Relaxed structures from a DFT study of Ni on Mo's site at the 1/2⟨111⟩ 71° mixed dislocation in Mo (Im-3m)

They can include metastable forms and reference structures, such as a clean host or a free molecule. Learned potentials proposed many of the starting structures, and made any amorphous part.

The defect in the dipole's cell (Mo608Ni), relaxed in PBEsol with the first 420 atoms held:
609
Lattice="37.2058 0 -0.4518 1.2365 31.0146 0.4354 0 0 8.1315" pbc="T T T"
Mo 25.064 1.937 -0.149
Mo 32.927 1.933 -0.083
Mo 28.993 4.07 -0.117
Mo 36.82 4.25 -0.085
Mo 21.181 4.267 -0.144
Mo 25.13 6.333 -0.12
Mo 32.86 6.316 -0.112
Mo 17.371 6.608 -0.111
Mo 28.992 8.49 -0.117
Mo 36.648 8.634 -0.127
Mo 21.357 8.67 -0.1
Mo 32.789 10.741 -0.128
Mo 25.204 10.775 -0.101
Mo 21.506 13.174 -0.055
Mo 13.905 9.036 0.001
Mo 17.725 11.089 -0.047
Mo 14.124 13.567 0.037
Mo 17.855 15.637 0.018
Mo 10.41 11.468 0.111
Mo 10.399 15.875 0.106
Mo 6.924 9.01 0.228
Mo 6.688 13.537 0.182
Mo 22.271 30.952 0.219
Mo 3.434 6.584 0.337
Mo 3.089 11.046 0.273
Mo 3.693 2.279 0.429
Mo 7.634 4.643 0.438
Mo 38.205 30.953 0.424
Mo 7.77 0.3 0.521
Mo 15.705 0.194 0.643
Mo 11.747 2.535 0.604
Mo 19.779 2.158 0.719
Mo 15.888 4.507 0.737
Mo 11.963 6.821 0.708
Mo 27.685 1.873 0.775
Mo 35.569 2.031 0.842
Mo 31.592 4.093 0.797
Mo 23.794 4.17 0.767
Mo 27.705 6.286 0.785
Mo 35.445 6.386 0.794
Mo 19.969 6.503 0.786
Mo 31.546 8.502 0.784
Mo 23.896 8.584 0.795
Mo 16.336 8.886 0.841
Mo 27.727 10.72 0.792
Mo 35.31 10.815 0.764
Mo 20.198 10.967 0.831
Mo 23.987 13.062 0.827
Mo 16.582 13.432 0.902
Mo 20.321 15.509 0.894
Mo 5.072 28.987 0.946
Mo 9.275 9.206 1.041
Mo 12.848 11.391 0.952
Mo 9.16 13.642 1.036
Mo 12.898 15.846 0.98
Mo 16.654 17.957 0.961
Mo 9.136 18.08 1.014
Mo 20.443 20.052 0.958
Mo 5.331 20.204 1.024
Mo 12.914 20.298 0.997
Mo 16.745 22.435 0.993
Mo 9.094 22.517 1.004
Mo 20.672 24.516 1.003
Mo 5.196 24.632 0.994
Mo 12.935 24.733 1.003
Mo 16.847 26.849 1.021
Mo 9.049 26.926 0.991
Mo 12.955 29.146 1.013
Mo 5.542 11.198 1.137
Mo 5.418 15.718 1.07
Mo 20.862 28.861 1.069
Mo 24.936 30.825 1.146
Mo 6.079 6.699 1.244
Mo 1.978 8.735 1.219
Mo 1.771 13.242 1.159
Mo 2.253 4.361 1.279
Mo 2.436 0.066 1.365
Mo 6.379 2.417 1.367
Mo 10.411 0.344 1.469
Mo 10.405 4.759 1.465
Mo 18.37 0.067 1.57
Mo 22.428 2.039 1.639
Mo 14.434 2.425 1.569
Mo 30.302 1.872 1.702
Mo 26.396 4.1 1.68
Mo 34.199 4.157 1.712
Mo 18.549 4.379 1.656
Mo 30.28 6.28 1.691
Mo 22.553 6.41 1.687
Mo 14.726 6.717 1.691
Mo 26.442 8.519 1.693
Mo 34.1 8.553 1.686
Mo 18.83 8.77 1.719
Mo 30.258 10.707 1.687
Mo 22.694 10.862 1.719
Mo 15.277 11.234 1.798
Mo 19.039 13.299 1.776
Mo 19.135 17.845 1.843
Mo 11.562 9.219 1.891
Mo 11.65 13.653 1.893
Mo 7.902 15.827 1.942
Mo 15.384 15.757 1.855
Mo 11.649 18.09 1.903
Mo 15.437 20.244 1.889
Mo 7.852 20.278 1.916
Mo 19.283 22.349 1.888
Mo 11.648 22.529 1.905
Mo 7.78 24.703 1.9
Mo 15.511 24.686 1.909
Mo 3.821 26.769 1.873
Mo 19.46 26.752 1.932
Mo 11.648 26.949 1.905
Mo 7.714 29.086 1.871
Mo 15.577 29.082 1.937
Mo 7.973 11.368 1.982
Mo 4.231 13.387 2.03
Mo 0.83 6.478 2.149
Mo 4.482 8.855 2.097
Mo 0.609 10.919 2.105
Mo 1.02 2.149 2.216
Mo 4.919 4.491 2.198
Mo 8.834 6.815 2.218
Mo 5.109 0.192 2.293
Mo 9.07 2.532 2.331
Mo 13.05 0.301 2.416
Mo 17.114 2.289 2.507
Mo 13.177 4.653 2.495
Mo 25.064 1.937 2.562
Mo 32.927 1.933 2.628
Mo 28.993 4.07 2.593
Mo 36.82 4.25 2.625
Mo 21.181 4.267 2.567
Mo 25.13 6.333 2.59
Mo 32.86 6.316 2.599
Mo 17.371 6.608 2.6
Mo 28.992 8.49 2.594
Mo 36.648 8.634 2.584
Mo 21.357 8.67 2.61
Mo 32.789 10.741 2.583
Mo 25.204 10.775 2.61
Mo 13.905 9.036 2.712
Mo 17.725 11.089 2.663
Mo 21.506 13.174 2.656
Mo 14.124 13.567 2.748
Mo 17.855 15.637 2.729
Mo 2.414 28.87 2.735
Mo 10.41 11.467 2.822
Mo 10.399 15.875 2.816
Mo 6.629 18.014 2.839
Mo 14.158 18.044 2.789
Mo 17.947 20.157 2.78
Mo 10.383 20.311 2.812
Mo 6.541 22.465 2.813
Mo 14.199 22.5 2.805
Mo 18.088 24.609 2.811
Mo 10.36 24.739 2.807
Mo 6.441 26.862 2.786
Mo 14.244 26.919 2.819
Mo 10.339 29.147 2.796
Mo 6.924 9.01 2.939
Mo 6.688 13.537 2.893
Mo 18.212 28.98 2.86
Mo 22.271 30.952 2.93
Mo 3.434 6.584 3.047
Mo 3.089 11.046 2.983
Mo 3.693 2.279 3.139
Mo 7.634 4.643 3.148
Mo 38.205 30.953 3.135
Mo 7.77 0.3 3.232
Mo 11.747 2.535 3.315
Mo 15.705 0.194 3.353
Mo 19.779 2.158 3.43
Mo 15.888 4.507 3.448
Mo 11.963 6.821 3.419
Mo 27.685 1.873 3.485
Mo 31.592 4.093 3.508
Mo 23.794 4.17 3.477
Mo 27.705 6.286 3.495
Mo 35.445 6.386 3.505
Mo 19.969 6.503 3.497
Mo 31.546 8.502 3.495
Mo 23.896 8.584 3.505
Mo 27.727 10.72 3.502
Mo 35.31 10.815 3.475
Mo 20.198 10.967 3.542
Mo 23.987 13.062 3.537
Mo 35.569 2.031 3.553
Mo 16.336 8.886 3.552
Mo 16.582 13.432 3.612
Mo 20.321 15.509 3.605
Mo 12.848 11.391 3.662
Mo 9.16 13.642 3.746
Mo 12.898 15.846 3.691
Mo 16.654 17.957 3.672
Mo 9.136 18.08 3.725
Mo 20.443 20.052 3.668
Mo 5.331 20.204 3.735
Mo 12.914 20.298 3.707
Mo 16.745 22.435 3.704
Mo 9.094 22.517 3.714
Mo 20.672 24.516 3.713
Mo 5.196 24.632 3.704
Mo 12.935 24.733 3.714
Mo 16.847 26.849 3.732
Mo 9.049 26.926 3.701
Mo 5.072 28.987 3.657
Mo 12.955 29.146 3.724
Mo 9.274 9.205 3.752
Mo 5.542 11.198 3.848
Mo 5.418 15.718 3.78
Mo 20.862 28.861 3.78
Mo 1.978 8.735 3.929
Mo 1.771 13.242 3.869
Mo 24.936 30.825 3.857
Mo 2.253 4.361 3.99
Mo 6.079 6.699 3.954
Mo 2.436 0.066 4.075
Mo 6.379 2.417 4.078
Mo 10.411 0.344 4.179
Mo 10.405 4.759 4.176
Mo 18.37 0.067 4.28
Mo 22.428 2.039 4.349
Mo 14.434 2.425 4.279
Mo 30.302 1.872 4.413
Mo 26.396 4.1 4.39
Mo 34.199 4.157 4.423
Mo 18.549 4.379 4.367
Mo 30.28 6.28 4.402
Mo 22.553 6.41 4.398
Mo 14.726 6.717 4.402
Mo 26.442 8.519 4.404
Mo 34.1 8.553 4.396
Mo 18.83 8.77 4.429
Mo 30.258 10.707 4.397
Mo 22.694 10.862 4.429
Mo 15.277 11.234 4.509
Mo 19.039 13.299 4.487
Mo 11.562 9.219 4.602
Mo 11.65 13.653 4.603
Mo 15.384 15.757 4.565
Mo 19.135 17.845 4.553
Mo 11.649 18.09 4.613
Mo 15.437 20.244 4.6
Mo 7.852 20.278 4.627
Mo 19.283 22.349 4.599
Mo 11.648 22.529 4.616
Mo 7.78 24.703 4.61
Mo 15.511 24.686 4.619
Mo 3.821 26.769 4.584
Mo 19.46 26.752 4.642
Mo 11.648 26.949 4.616
Mo 7.714 29.086 4.581
Mo 15.577 29.082 4.647
Mo 7.973 11.368 4.693
Mo 4.231 13.387 4.741
Mo 7.902 15.827 4.653
Mo 4.482 8.855 4.808
Mo 0.609 10.919 4.816
Mo 1.02 2.149 4.926
Mo 4.919 4.491 4.909
Mo 0.83 6.478 4.86
Mo 8.834 6.815 4.928
Mo 5.109 0.192 5.004
Mo 9.07 2.532 5.041
Mo 13.05 0.301 5.126
Mo 17.114 2.289 5.218
Mo 13.177 4.653 5.205
Mo 25.064 1.937 5.272
Mo 32.927 1.933 5.338
Mo 28.993 4.07 5.304
Mo 36.82 4.25 5.336
Mo 21.181 4.267 5.277
Mo 25.13 6.333 5.301
Mo 32.86 6.316 5.309
Mo 17.371 6.608 5.31
Mo 28.992 8.49 5.304
Mo 36.648 8.634 5.294
Mo 21.357 8.67 5.321
Mo 32.788 10.741 5.293
Mo 25.204 10.775 5.32
Mo 13.905 9.036 5.422
Mo 17.725 11.089 5.374
Mo 21.506 13.174 5.366
Mo 17.855 15.637 5.439
Mo 2.414 28.87 5.445
Mo 10.41 11.467 5.532
Mo 14.124 13.567 5.459
Mo 10.399 15.875 5.527
Mo 14.158 18.044 5.5
Mo 17.947 20.157 5.49
Mo 10.383 20.311 5.522
Mo 6.541 22.465 5.524
Mo 14.199 22.5 5.516
Mo 18.088 24.609 5.522
Mo 10.36 24.739 5.518
Mo 6.441 26.862 5.497
Mo 14.244 26.919 5.529
Mo 10.339 29.147 5.507
Mo 6.924 9.01 5.649
Mo 6.688 13.537 5.603
Mo 6.629 18.014 5.55
Mo 18.212 28.98 5.57
Mo 22.271 30.952 5.64
Mo 3.089 11.046 5.694
Mo 3.693 2.279 5.85
Mo 3.434 6.584 5.758
Mo 38.205 30.953 5.845
Mo 7.77 0.3 5.942
Mo 7.634 4.642 5.859
Mo 11.747 2.535 6.025
Mo 15.705 0.194 6.064
Mo 19.779 2.158 6.14
Mo 11.963 6.821 6.129
Mo 27.685 1.873 6.196
Mo 31.592 4.093 6.218
Mo 23.794 4.17 6.188
Mo 15.888 4.507 6.158
Mo 27.705 6.286 6.206
Mo 35.445 6.386 6.215
Mo 19.969 6.503 6.207
Mo 31.546 8.502 6.205
Mo 23.896 8.584 6.216
Mo 27.727 10.72 6.213
Mo 35.31 10.815 6.185
Mo 23.987 13.062 6.248
Mo 35.569 2.031 6.263
Mo 16.336 8.886 6.262
Mo 20.198 10.967 6.252
Mo 16.582 13.432 6.323
Mo 20.321 15.509 6.315
Mo 12.848 11.39 6.373
Mo 12.898 15.846 6.401
Mo 16.654 17.957 6.382
Mo 9.136 18.08 6.435
Mo 20.443 20.052 6.379
Mo 5.331 20.204 6.445
Mo 12.914 20.298 6.418
Mo 16.745 22.435 6.415
Mo 9.094 22.517 6.425
Mo 20.672 24.516 6.424
Mo 5.196 24.632 6.415
Mo 12.935 24.733 6.424
Mo 16.847 26.849 6.442
Mo 9.049 26.926 6.412
Mo 5.072 28.987 6.367
Mo 12.955 29.146 6.434
Mo 9.274 9.206 6.463
Mo 9.16 13.642 6.457
Mo 5.418 15.718 6.491
Mo 20.862 28.861 6.49
Mo 1.978 8.735 6.64
Mo 5.542 11.198 6.558
Mo 1.771 13.242 6.58
Mo 24.936 30.826 6.567
Mo 2.253 4.361 6.7
Mo 6.079 6.699 6.665
Mo 2.436 0.066 6.786
Mo 6.379 2.417 6.789
Mo 10.411 0.344 6.89
Mo 10.405 4.758 6.887
Mo 18.37 0.067 6.991
Mo 14.434 2.425 6.99
Mo 30.302 1.872 7.124
Mo 22.428 2.039 7.06
Mo 26.396 4.1 7.101
Mo 34.199 4.157 7.134
Mo 18.549 4.379 7.078
Mo 30.28 6.28 7.113
Mo 22.553 6.41 7.109
Mo 14.726 6.717 7.113
Mo 26.442 8.519 7.115
Mo 34.1 8.553 7.107
Mo 18.83 8.77 7.14
Mo 30.258 10.707 7.108
Mo 22.694 10.862 7.14
Mo 15.277 11.234 7.22
Mo 19.039 13.299 7.198
Mo 11.562 9.219 7.313
Mo 11.65 13.653 7.314
Mo 15.384 15.757 7.276
Mo 19.135 17.845 7.264
Mo 11.649 18.09 7.324
Mo 15.437 20.244 7.311
Mo 7.852 20.278 7.338
Mo 19.283 22.349 7.31
Mo 11.648 22.529 7.327
Mo 7.78 24.703 7.321
Mo 15.511 24.686 7.33
Mo 3.821 26.769 7.295
Mo 11.648 26.949 7.327
Mo 7.714 29.086 7.292
Mo 7.973 11.368 7.404
Mo 7.902 15.827 7.364
Mo 19.46 26.752 7.353
Mo 15.577 29.082 7.358
Mo 4.482 8.855 7.519
Mo 0.609 10.919 7.527
Mo 4.231 13.387 7.452
Mo 1.02 2.149 7.637
Mo 4.919 4.491 7.62
Mo 0.83 6.478 7.571
Mo 8.834 6.815 7.639
Mo 5.109 0.192 7.715
Mo 13.05 0.301 7.837
Mo 9.07 2.532 7.752
Mo 17.114 2.289 7.929
Mo 13.177 4.653 7.916
Mo 14.158 18.044 8.211
Mo 17.947 20.157 8.201
Mo 10.383 20.311 8.233
Mo 6.541 22.465 8.235
Mo 14.199 22.5 8.227
Mo 18.088 24.609 8.233
Mo 10.36 24.739 8.229
Mo 6.441 26.862 8.208
Mo 14.244 26.919 8.24
Mo 2.414 28.87 8.156
Mo 10.339 29.147 8.218
Mo 6.629 18.014 8.261
Mo 18.212 28.98 8.281
Mo 36.503 13.109 -0.168
Mo 28.99 12.934 -0.112
Mo 32.738 15.193 -0.149
Mo 25.261 15.273 -0.063
Mo 28.998 17.381 -0.096
Mo 21.608 17.724 0.013
Mo 25.39 19.808 -0.003
Mo 21.82 22.248 0.07
Mo 25.898 24.307 0.086
Mo 22.09 26.64 0.131
Mo 2.951 15.58 0.201
Mo 26.201 28.6 0.213
Mo 30.203 26.249 0.3
Mo 30.232 30.672 0.313
Mo 34.245 28.58 0.411
Mo 34.521 24.294 0.55
Mo 35.223 15.299 0.724
Mo 35.102 19.815 0.668
Mo 31.503 12.941 0.776
Mo 27.745 15.184 0.813
Mo 31.484 17.378 0.762
Mo 27.826 19.665 0.842
Ni 31.443 21.66 0.801
Mo 24.071 17.6 0.89
Mo 24.328 22.139 0.949
Mo 1.454 22.286 1.029
Mo 28.6 24.212 1.046
Mo 24.744 26.518 1.045
Mo 1.172 26.655 0.962
Mo 1.666 17.776 1.087
Mo 28.889 28.482 1.172
Mo 32.958 26.321 1.322
Mo 32.869 30.71 1.261
Mo 36.938 28.731 1.357
Mo 37.552 19.972 1.524
Mo 37.194 24.432 1.457
Mo 37.693 15.436 1.591
Mo 33.956 17.475 1.618
Mo 33.711 22.019 1.593
Mo 26.482 12.98 1.711
Mo 34.011 13.004 1.661
Mo 30.241 15.15 1.688
Mo 30.243 19.556 1.693
Mo 22.79 15.387 1.773
Mo 26.531 17.474 1.756
Mo 22.929 19.936 1.838
Mo 26.787 22.004 1.793
Mo 3.991 22.385 1.918
Mo 23.267 24.41 1.898
Mo 4.138 17.908 1.961
Mo 27.442 26.38 1.992
Mo 23.523 28.733 1.99
Mo 27.591 30.719 2.08
Mo 31.691 24.081 2.19
Mo 31.561 28.47 2.152
Mo 35.526 30.817 2.201
Mo 35.696 26.51 2.296
Mo 36.153 22.159 2.417
Mo 36.503 13.11 2.542
Mo 36.412 17.628 2.478
Mo 32.672 19.661 2.502
Mo 28.99 12.933 2.599
Mo 32.739 15.194 2.563
Mo 25.26 15.272 2.648
Mo 28.996 17.371 2.619
Mo 29.176 21.828 2.554
Mo 21.608 17.724 2.724
Mo 25.389 19.804 2.706
Mo 21.818 22.249 2.781
Mo 25.903 24.307 2.8
Mo 2.6 24.542 2.806
Mo 22.09 26.64 2.841
Mo 2.952 15.58 2.912
Mo 2.827 20.101 2.85
Mo 26.204 28.598 2.925
Mo 30.211 26.248 3
Mo 30.231 30.671 3.023
Mo 34.243 28.578 3.12
Mo 34.53 24.309 3.26
Mo 35.223 15.297 3.434
Mo 35.103 19.813 3.373
Mo 31.503 12.941 3.487
Mo 27.744 15.184 3.524
Mo 31.484 17.378 3.473
Mo 31.42 21.79 3.465
Mo 24.072 17.599 3.601
Mo 27.819 19.653 3.553
Mo 24.324 22.139 3.661
Mo 1.45 22.284 3.74
Mo 1.173 26.654 3.673
Mo 1.665 17.776 3.798
Mo 28.651 24.192 3.752
Mo 24.744 26.517 3.757
Mo 28.891 28.482 3.884
Mo 32.961 26.334 4.024
Mo 32.868 30.711 3.972
Mo 36.938 28.731 4.067
Mo 37.552 19.973 4.234
Mo 37.192 24.432 4.169
Mo 37.694 15.436 4.301
Mo 33.951 17.485 4.323
Mo 33.721 21.983 4.316
Mo 26.483 12.981 4.423
Mo 34.01 13.004 4.372
Mo 30.24 15.15 4.399
Mo 30.253 19.568 4.404
Mo 22.789 15.388 4.483
Mo 26.531 17.472 4.469
Mo 22.929 19.936 4.549
Mo 26.786 22.006 4.497
Mo 3.99 22.385 4.628
Mo 23.268 24.411 4.608
Mo 4.138 17.908 4.671
Mo 27.454 26.37 4.699
Mo 23.524 28.733 4.7
Mo 27.591 30.72 4.79
Mo 31.739 24.193 4.931
Mo 31.562 28.476 4.865
Mo 35.526 30.817 4.913
Mo 35.697 26.51 5.01
Mo 36.146 22.158 5.135
Mo 36.411 17.626 5.188
Mo 32.677 19.644 5.242
Mo 28.991 12.933 5.309
Mo 36.503 13.109 5.253
Mo 32.741 15.192 5.273
Mo 29.002 17.389 5.332
Mo 29.137 21.807 5.299
Mo 25.26 15.272 5.359
Mo 21.609 17.725 5.434
Mo 25.389 19.808 5.418
Mo 21.819 22.248 5.492
Mo 25.908 24.304 5.512
Mo 2.599 24.542 5.517
Mo 2.951 15.581 5.623
Mo 2.826 20.101 5.561
Mo 22.09 26.64 5.552
Mo 26.203 28.599 5.634
Mo 30.218 26.256 5.721
Mo 30.232 30.671 5.735
Mo 34.243 28.577 5.83
Mo 34.525 24.301 5.973
Mo 35.223 15.298 6.143
Mo 35.108 19.808 6.085
Mo 31.503 12.942 6.197
Mo 27.745 15.185 6.233
Mo 31.481 17.381 6.185
Mo 31.39 21.838 6.239
Mo 24.071 17.6 6.311
Mo 27.823 19.666 6.276
Mo 24.336 22.14 6.371
Mo 1.454 22.285 6.449
Mo 1.172 26.654 6.383
Mo 1.665 17.775 6.507
Mo 28.667 24.197 6.456
Mo 24.747 26.517 6.466
Mo 28.888 28.485 6.592
Mo 32.87 30.711 6.682
Mo 32.976 26.339 6.753
Mo 36.937 28.731 6.778
Mo 37.552 19.972 6.946
Mo 37.188 24.431 6.88
Mo 37.693 15.435 7.012
Mo 33.959 17.47 7.037
Mo 26.482 12.98 7.133
Mo 34.011 13.003 7.083
Mo 30.241 15.152 7.108
Mo 30.26 19.588 7.137
Mo 33.699 21.975 7.057
Mo 22.789 15.387 7.194
Mo 26.529 17.473 7.179
Mo 26.803 22.01 7.224
Mo 22.929 19.937 7.259
Mo 3.991 22.386 7.339
Mo 23.267 24.411 7.319
Mo 4.139 17.908 7.382
Mo 27.45 26.377 7.405
Mo 23.524 28.733 7.41
Mo 27.592 30.719 7.501
Mo 31.563 28.469 7.575
Mo 35.526 30.817 7.623
Mo 31.646 24.123 7.665
Mo 35.698 26.508 7.721
Mo 36.156 22.156 7.839
Mo 36.412 17.629 7.899
Mo 32.69 19.639 7.942
Mo 29.19 21.888 8.049
Mo 2.6 24.542 8.226
Mo 2.826 20.101 8.271
